Relaxed structures: P42/nmc Nb4O5(100) on Pn-3m Ag2O(110)

1 cell of Nb4O5(100) on 1 of Ag2O(110), with [001] along [001]; the film is strained by +0.6% and −1.5% in the plane and +0.6% along its normal. The learned potential PET-MAD placed the film on the substrate, for up to three pairs of terminations. DFT then relaxed up to 6 Å on each side of the interface, with the rest of the substrate held and the rest of the film rigid, and the same atoms of each slab alone.

The interface (28 Ag, 16 Nb and 34 O atoms), relaxed in r2SCAN+rVV10:
78
Lattice="4.7286 0 0 0 6.6872 0 0 0 48" pbc="T T F"
Ag 2.149 0.013 6.669
O 0.094 0.017 7.338
O 2.53 3.36 7.425
Ag 3.848 1.828 7.615
Ag 3.861 4.883 7.603
Ag 1.35 3.36 9.085
Ag 1.008 0.007 9.249
O 0.085 3.356 10.732
O 2.38 0.013 10.816
Ag 3.593 1.687 10.787
Ag 3.591 5.024 10.793
Ag 1.182 0 12.468
Ag 1.182 3.344 12.468
O 0 0 14.14
Ag 3.546 1.672 14.14
O 2.364 3.344 14.14
Ag 3.546 5.015 14.14
Ag 1.182 0 15.812
Ag 1.182 3.344 15.812
O 2.364 0 17.484
Ag 3.546 1.672 17.484
O 0 3.344 17.484
Ag 3.546 5.015 17.484
Ag 1.182 0 19.155
Ag 1.182 3.344 19.155
O 0 0 20.827
Ag 3.546 1.672 20.827
O 2.364 3.344 20.827
Ag 3.546 5.015 20.827
Ag 1.182 0 22.499
Ag 1.182 3.344 22.499
Ag 3.368 1.563 23.882
O 4.523 3.315 24.001
Ag 3.319 4.993 24.103
O 2.074 6.632 24.401
Ag 1.408 3.248 25.482
Ag 0.501 6.357 25.921
Ag 2.898 1.277 26.631
Ag 3.697 3.867 26.825
O 3.593 5.992 27.559
Ag 0.613 1.979 27.825
O 1.673 4.357 29.165
Nb 3.006 5.836 29.314
Nb 2.95 2.803 29.461
O 3.703 1.012 29.566
Nb 0.308 4.329 30.67
O 1.357 6.266 30.744
O 1.368 2.424 30.826
O 3.72 5.752 31.347
Nb 0.018 0.986 31.434
O 3.698 2.958 31.4
O 1.209 4.344 32.64
Nb 2.252 6.294 32.719
Nb 2.244 2.351 32.763
Nb 4.611 0.973 34.13
O 3.646 2.884 34.175
O 3.638 5.755 34.164
O 1.274 2.407 34.657
Nb 0.308 4.323 34.717
O 1.272 6.239 34.657
O 3.633 0.98 36.082
Nb 2.676 2.949 36.081
Nb 2.675 5.699 36.082
Nb 0.286 4.324 37.385
O 1.285 2.421 37.52
O 1.283 6.227 37.522
O 3.643 2.877 37.986
O 3.644 5.773 37.985
Nb 4.63 0.983 38.07
O 1.313 4.322 39.346
Nb 2.279 2.331 39.464
Nb 2.278 6.316 39.464
Nb 4.649 0.981 40.697
O 3.637 2.939 40.806
O 3.639 5.705 40.801
Nb 0.333 4.325 40.978
O 1.204 2.543 41.304
O 1.206 6.105 41.309

The strained slab of P42/nmc Nb4O5(100) alone (16 Nb and 20 O atoms), relaxed in r2SCAN+rVV10:
36
Lattice="4.7286 0 0 0 6.6872 0 0 0 25.92" pbc="T T F"
O 2.779 0.935 6.492
Nb 2.877 6.004 7.59
Nb 2.855 2.468 7.66
Nb 0.333 4.407 8.712
O 1.256 2.479 8.767
O 1.352 6.257 8.907
O 3.723 2.932 9.436
Nb 4.616 0.985 9.468
O 3.699 5.749 9.476
O 1.238 4.353 10.708
Nb 2.253 2.393 10.792
Nb 2.235 6.335 10.83
Nb 4.59 1.025 12.164
O 3.635 2.926 12.211
O 3.643 5.803 12.22
O 1.268 2.447 12.704
O 1.265 6.279 12.704
Nb 0.302 4.363 12.764
O 3.626 1.02 14.129
Nb 2.67 2.989 14.128
Nb 2.668 5.738 14.129
Nb 0.28 4.364 15.432
O 1.278 2.461 15.567
O 1.277 6.266 15.568
O 3.637 2.916 16.033
O 3.637 5.812 16.032
Nb 4.623 1.022 16.117
O 1.306 4.361 17.393
Nb 2.272 2.37 17.511
Nb 2.271 6.356 17.511
Nb 4.642 1.02 18.744
O 3.633 5.744 18.848
O 3.63 2.979 18.853
Nb 0.327 4.364 19.025
O 1.198 2.583 19.351
O 1.2 6.145 19.356
